Relaxed structures: P63/mmc Ti2GaC(0001) on Pm-3m ScPt(111)

7 cells of Ti2GaC(0001) on 3 of ScPt(111), with [5-4-10] along [1-21]; the film is strained by −0.8% and −0.8% in the plane and +0.6% along its normal. The learned potential PET-MAD placed the film on the substrate, for up to three pairs of terminations. DFT then relaxed up to 6 Å on each side of the interface, with the rest of the substrate held and the rest of the film rigid, and the same atoms of each slab alone.

The interface (14 C, 14 Ga, 21 Pt, 21 Sc and 28 Ti atoms), relaxed in r2SCAN+rVV10:
98
Lattice="0 8.0394 0 -6.9623 -4.0197 0 0 0 38.4" pbc="T T F"
Sc -6.961 -1.341 6.673
Sc -4.64 2.678 6.673
Sc -2.319 6.698 6.673
Pt -2.322 1.336 7.587
Pt -4.642 5.356 7.587
Pt -0.001 5.356 7.587
Sc -4.639 -0.003 8.422
Sc -6.96 4.017 8.422
Sc -2.318 4.017 8.422
Pt -6.96 -1.343 9.361
Pt -4.64 2.677 9.361
Pt -2.319 6.697 9.361
Sc -6.96 1.338 10.345
Sc -2.318 1.338 10.345
Sc -4.639 5.357 10.345
Pt -4.641 0 11.226
Pt 0 0 11.226
Pt -2.321 4.019 11.226
Sc -2.321 -1.34 12.191
Sc -4.642 2.68 12.191
Sc 0 2.68 12.191
Pt -4.642 -2.68 13.139
Pt -2.321 1.34 13.139
Pt 0 5.36 13.139
Sc -4.643 0.007 14.042
Sc -0.004 0.009 14.104
Sc -2.317 4.023 14.098
Pt -6.958 -1.287 15.071
Pt -4.616 2.684 15.052
Pt -2.346 6.68 15.058
Sc -2.267 1.338 15.91
Sc -4.673 5.334 15.916
Sc -0.011 5.422 15.915
Pt -4.633 0.01 16.711
Pt -6.948 -3.997 16.858
Pt -2.3 4.021 16.89
Sc -2.526 -1.337 17.936
Sc -4.492 2.493 17.93
Sc -6.833 -1.114 17.957
Pt -2 1.36 18.562
Pt -4.754 5.091 18.565
Pt -0.123 5.668 18.574
Ti -2.312 4.037 20.543
Ti -4.311 -1.702 20.712
Ti -6.29 0.578 20.716
Ti -3.316 1.146 20.712
Ti -0.32 1.727 20.689
Ti -5.314 3.448 20.685
Ti -1.326 6.911 20.692
C 0.001 0.007 21.819
C -1.992 2.318 21.822
C -3.969 4.595 21.82
C -1.003 5.169 21.827
C -5.967 -1.152 21.875
C -2.974 -0.564 21.875
C -4.975 1.736 21.871
Ti -5.629 -2.874 22.998
Ti -4.644 0.006 23.006
Ti -1.652 0.592 23
Ti -6.64 2.302 22.998
Ti -3.635 2.89 22.977
Ti -0.678 3.451 22.981
Ti -2.646 5.736 22.977
Ga -4.306 -1.719 25.188
Ga -6.295 0.578 25.188
Ga -3.311 1.152 25.188
Ga -0.327 1.726 25.188
Ga -5.3 3.449 25.188
Ga -2.316 4.023 25.188
Ga -1.322 6.894 25.188
Ti -5.632 -2.866 27.352
Ti -4.637 0.005 27.352
Ti -1.654 0.579 27.352
Ti -6.627 2.302 27.352
Ti -3.643 2.876 27.352
Ti -0.659 3.45 27.352
Ti -2.648 5.747 27.352
C -6.958 -4.016 28.499
C -5.963 -1.145 28.499
C -2.98 -0.571 28.499
C -4.969 1.726 28.499
C -1.985 2.3 28.499
C -3.974 4.597 28.499
C -0.99 5.172 28.499
Ti -4.307 -1.72 29.662
Ti -6.296 0.577 29.662
Ti -3.313 1.151 29.662
Ti -0.329 1.726 29.662
Ti -5.302 3.449 29.662
Ti -2.318 4.023 29.662
Ti -1.323 6.894 29.662
Ga -5.637 -2.873 31.798
Ga -4.642 -0.002 31.798
Ga -1.658 0.573 31.798
Ga -6.631 2.295 31.798
Ga -3.648 2.869 31.798
Ga -0.664 3.444 31.798
Ga -2.653 5.741 31.798

The strained slab of P63/mmc Ti2GaC(0001) alone (14 C, 14 Ga and 28 Ti atoms), relaxed in r2SCAN+rVV10:
56
Lattice="0 8.0394 0 -6.9623 -4.0197 0 0 0 25.6" pbc="T T F"
Ti -4.316 -1.709 7.24
Ti -6.305 0.588 7.24
Ti -3.321 1.162 7.24
Ti -0.337 1.737 7.24
Ti -5.31 3.46 7.24
Ti -2.326 4.034 7.24
Ti -1.332 6.905 7.24
C -5.971 -1.135 8.373
C -2.987 -0.561 8.372
C -0.003 0.013 8.373
C -4.976 1.736 8.373
C -1.992 2.31 8.372
C -3.981 4.607 8.373
C -0.998 5.181 8.373
Ti -5.639 -2.859 9.541
Ti -4.645 0.012 9.541
Ti -1.661 0.586 9.541
Ti -6.634 2.309 9.541
Ti -3.65 2.883 9.541
Ti -0.666 3.457 9.541
Ti -2.655 5.754 9.541
Ga -4.307 -1.714 11.734
Ga -6.296 0.582 11.734
Ga -3.312 1.157 11.734
Ga -0.329 1.731 11.734
Ga -5.302 3.454 11.734
Ga -2.318 4.028 11.734
Ga -1.323 6.899 11.734
Ti -5.634 -2.862 13.897
Ti -4.639 0.01 13.897
Ti -1.655 0.584 13.897
Ti -6.628 2.307 13.897
Ti -3.644 2.881 13.897
Ti -0.661 3.455 13.897
Ti -2.65 5.752 13.897
C -6.96 -4.011 15.044
C -5.965 -1.14 15.044
C -2.981 -0.566 15.044
C -4.971 1.731 15.044
C -1.987 2.305 15.044
C -3.976 4.602 15.044
C -0.992 5.176 15.044
Ti -4.309 -1.715 16.207
Ti -6.298 0.582 16.207
Ti -3.314 1.156 16.207
Ti -0.33 1.731 16.207
Ti -5.303 3.453 16.207
Ti -2.32 4.028 16.207
Ti -1.325 6.899 16.207
Ga -5.638 -2.868 18.344
Ga -4.644 0.003 18.344
Ga -1.66 0.577 18.344
Ga -6.633 2.3 18.344
Ga -3.649 2.874 18.344
Ga -0.665 3.449 18.344
Ga -2.655 5.745 18.344

The interface (14 C, 14 Ga, 21 Pt, 21 Sc and 28 Ti atoms), relaxed in r2SCAN+rVV10:
98
Lattice="0 8.0394 0 -6.9623 -4.0197 0 0 0 38.4" pbc="T T F"
Pt -2.324 1.334 6.696
Pt -4.645 5.353 6.696
Pt -0.003 5.353 6.696
Sc -4.646 -0.006 7.151
Sc -2.325 4.014 7.151
Sc -0.004 8.034 7.151
Pt -4.647 2.675 8.347
Pt -0.006 2.675 8.347
Pt -2.327 6.695 8.347
Sc -2.326 1.336 9.185
Sc -4.646 5.356 9.185
Sc -0.005 5.356 9.185
Pt -4.647 -0.001 10.05
Pt -0.005 -0.001 10.05
Pt -2.326 4.019 10.05
Sc -2.323 -1.342 11.065
Sc -4.644 2.678 11.065
Sc -0.002 2.678 11.065
Pt -4.642 -2.68 11.99
Pt -2.321 1.34 11.99
Pt 0 5.36 11.99
Sc -4.642 0 12.938
Sc 0 0 12.938
Sc -2.321 4.02 12.938
Pt -2.325 -1.338 13.775
Pt -6.948 -1.335 13.947
Pt -4.644 2.683 13.934
Sc -4.667 -2.69 14.939
Sc -6.936 1.331 14.943
Sc -2.311 1.381 14.917
Pt -6.954 -3.994 15.597
Pt -4.672 0.032 15.604
Pt -2.316 4.012 15.595
Sc -2.327 -1.314 16.387
Sc -4.603 2.672 16.945
Sc -6.956 -1.363 16.996
Sc -4.231 -0.194 18.216
Sc -2.333 4.46 18.215
Sc -0.325 7.762 18.219
Pt -6.564 1.108 18.377
Pt -2.303 1.764 18.378
Pt -5 5.14 18.37
Ti -4.644 2.683 20.53
Ti -2.606 0.382 20.647
Ti -3.676 5.59 20.645
Ti -6.605 -3.035 20.665
Ti -5.676 -0.176 20.67
Ti -1.651 3.219 20.672
Ti -0.684 6.091 20.657
C -5.308 -1.912 21.839
C -2.322 -1.338 21.838
C -4.315 0.97 21.759
C -1.331 1.53 21.842
C -6.292 3.252 21.764
C -3.328 3.821 21.759
C -0.336 4.406 21.848
Ti -5.959 1.55 22.939
Ti -3.006 2.11 22.935
Ti -4.967 4.386 22.937
Ti -3.98 -0.746 22.957
Ti -0.98 -0.2 22.962
Ti -0.001 2.679 22.976
Ti -2.012 4.968 22.959
Ga -6.632 -3.066 25.151
Ga -5.637 -0.195 25.151
Ga -2.653 0.379 25.151
Ga -4.642 2.676 25.151
Ga -1.659 3.25 25.151
Ga -3.648 5.547 25.151
Ga -0.664 6.122 25.151
Ti -3.98 -0.768 27.314
Ti -0.996 -0.194 27.314
Ti -5.969 1.529 27.314
Ti -2.985 2.103 27.314
Ti -0.001 2.678 27.314
Ti -4.974 4.4 27.314
Ti -1.991 4.974 27.314
C -5.306 -1.918 28.462
C -4.311 0.954 28.462
C -1.327 1.528 28.462
C -6.3 3.251 28.462
C -3.317 3.825 28.462
C -0.333 4.399 28.462
C -2.322 6.696 28.462
Ti -6.633 -3.067 29.624
Ti -5.639 -0.195 29.624
Ti -2.655 0.379 29.624
Ti -4.644 2.676 29.624
Ti -1.66 3.25 29.624
Ti -3.65 5.547 29.624
Ti -0.666 6.121 29.624
Ga -3.984 -0.774 31.761
Ga -1.001 -0.2 31.761
Ga -5.974 1.523 31.761
Ga -2.99 2.097 31.761
Ga -0.006 2.671 31.761
Ga -4.979 4.394 31.761
Ga -1.995 4.968 31.761

The interface (14 C, 14 Ga, 21 Pt, 21 Sc and 28 Ti atoms), relaxed in r2SCAN+rVV10:
98
Lattice="0 8.0394 0 -6.9623 -4.0197 0 0 0 38.4" pbc="T T F"
Sc -6.961 -1.341 6.838
Sc -4.64 2.678 6.838
Sc -2.319 6.698 6.838
Pt -2.322 1.336 7.751
Pt -4.642 5.356 7.751
Pt -0.001 5.356 7.751
Sc -4.639 -0.003 8.587
Sc -6.96 4.017 8.587
Sc -2.318 4.017 8.587
Pt -6.96 -1.343 9.526
Pt -4.64 2.677 9.526
Pt -2.319 6.697 9.526
Sc -6.96 1.338 10.509
Sc -2.318 1.338 10.509
Sc -4.639 5.357 10.509
Pt -4.641 0 11.391
Pt 0 0 11.391
Pt -2.321 4.019 11.391
Sc -2.321 -1.34 12.356
Sc -4.642 2.68 12.356
Sc 0 2.68 12.356
Pt -4.642 -2.68 13.304
Pt -2.321 1.34 13.304
Pt 0 5.36 13.304
Sc -2.328 4.018 14.094
Sc -4.648 0.008 14.302
Sc -0.01 0.007 14.307
Pt -2.335 -1.343 15.154
Pt -4.654 2.697 15.164
Pt -0.017 2.69 15.167
Sc -4.76 -2.607 16.16
Sc -2.335 1.225 16.17
Sc -6.863 1.401 16.164
Pt -2.337 4.032 16.596
Pt -0.004 0.004 17.133
Pt -4.652 0.004 17.281
Sc -4.28 2.84 18.039
Sc -0.331 2.924 18.041
Sc -2.386 6.296 18.045
Pt -6.636 1.697 18.848
Pt -5.117 -2.551 18.862
Pt -2.183 0.868 18.852
Ga -4.629 -0.012 20.025
Ga -0.156 1.593 20.527
Ga -5.536 3.346 20.52
Ga -1.314 7.124 20.524
Ga -2.809 2.486 20.585
Ga -0.76 4.37 20.585
Ga -3.411 5.171 20.593
Ti -4.997 -1.728 22.6
Ti -2.969 0.58 22.603
Ti -5.976 1.18 22.599
Ti -0.008 0.011 22.735
Ti -1.028 2.881 22.731
Ti -3.976 3.474 22.733
Ti -1.983 5.731 22.735
C -3.34 -1.139 23.792
C -6.296 -0.557 23.794
C -4.316 1.714 23.798
C -1.35 1.149 23.858
C -2.331 4.027 23.903
C -5.313 4.618 23.856
C -0.325 6.316 23.855
Ti -4.651 0.005 24.941
Ti -6.637 -2.279 24.985
Ti -1.68 -0.573 24.985
Ti -2.676 2.282 24.996
Ti -5.634 2.866 24.985
Ti -0.646 4.597 24.995
Ti -3.666 5.195 24.996
Ga -4.984 -1.712 27.182
Ga -0.011 0.011 27.182
Ga -2.995 0.585 27.182
Ga -5.979 1.159 27.182
Ga -1.006 2.882 27.182
Ga -3.989 3.456 27.182
Ga -2 5.753 27.182
Ti -6.64 -2.287 29.348
Ti -1.667 -0.564 29.348
Ti -4.65 0.011 29.348
Ti -2.661 2.308 29.348
Ti -5.645 2.882 29.348
Ti -0.672 4.604 29.348
Ti -3.656 5.179 29.348
C -3.325 -1.139 30.495
C -6.308 -0.565 30.495
C -1.335 1.157 30.495
C -4.319 1.732 30.495
C -2.33 4.029 30.495
C -5.314 4.603 30.495
C -0.341 6.326 30.495
Ti -4.984 -1.713 31.654
Ti -0.011 0.01 31.654
Ti -2.994 0.584 31.654
Ti -5.978 1.158 31.654
Ti -1.005 2.881 31.654
Ti -3.989 3.455 31.654
Ti -2 5.752 31.654

The strained slab of P63/mmc Ti2GaC(0001) alone (14 C, 14 Ga and 28 Ti atoms), relaxed in r2SCAN+rVV10:
56
Lattice="0 8.0394 0 -6.9623 -4.0197 0 0 0 25.6" pbc="T T F"
Ga -6.656 -2.298 7.217
Ga -1.683 -0.575 7.217
Ga -4.666 -0.001 7.217
Ga -2.677 2.296 7.217
Ga -5.661 2.87 7.217
Ga -0.688 4.593 7.217
Ga -3.672 5.167 7.217
Ti -4.991 -1.715 9.36
Ti -0.018 0.007 9.36
Ti -3.001 0.582 9.36
Ti -5.985 1.156 9.36
Ti -1.012 2.878 9.36
Ti -3.996 3.453 9.36
Ti -2.007 5.75 9.36
C -3.335 -1.147 10.53
C -6.319 -0.573 10.53
C -1.346 1.15 10.53
C -4.33 1.724 10.53
C -2.341 4.021 10.53
C -5.324 4.595 10.53
C -0.351 6.318 10.53
Ti -6.652 -2.301 11.667
Ti -1.679 -0.578 11.667
Ti -4.663 -0.004 11.667
Ti -2.674 2.293 11.667
Ti -5.657 2.867 11.667
Ti -0.684 4.59 11.667
Ti -3.668 5.164 11.667
Ga -4.993 -1.716 13.869
Ga -0.02 0.006 13.869
Ga -3.004 0.581 13.869
Ga -5.987 1.155 13.869
Ga -1.014 2.877 13.869
Ga -3.998 3.452 13.869
Ga -2.009 5.749 13.869
Ti -6.648 -2.291 16.036
Ti -1.675 -0.568 16.036
Ti -4.659 0.006 16.036
Ti -2.67 2.303 16.036
Ti -5.654 2.877 16.036
Ti -0.681 4.6 16.036
Ti -3.665 5.174 16.036
C -3.333 -1.144 17.183
C -6.317 -0.57 17.183
C -1.344 1.153 17.183
C -4.328 1.727 17.183
C -2.339 4.024 17.183
C -5.323 4.598 17.183
C -0.349 6.321 17.183
Ti -4.993 -1.718 18.342
Ti -0.019 0.005 18.342
Ti -3.003 0.579 18.342
Ti -5.987 1.154 18.342
Ti -1.014 2.876 18.342
Ti -3.998 3.451 18.342
Ti -2.009 5.748 18.342
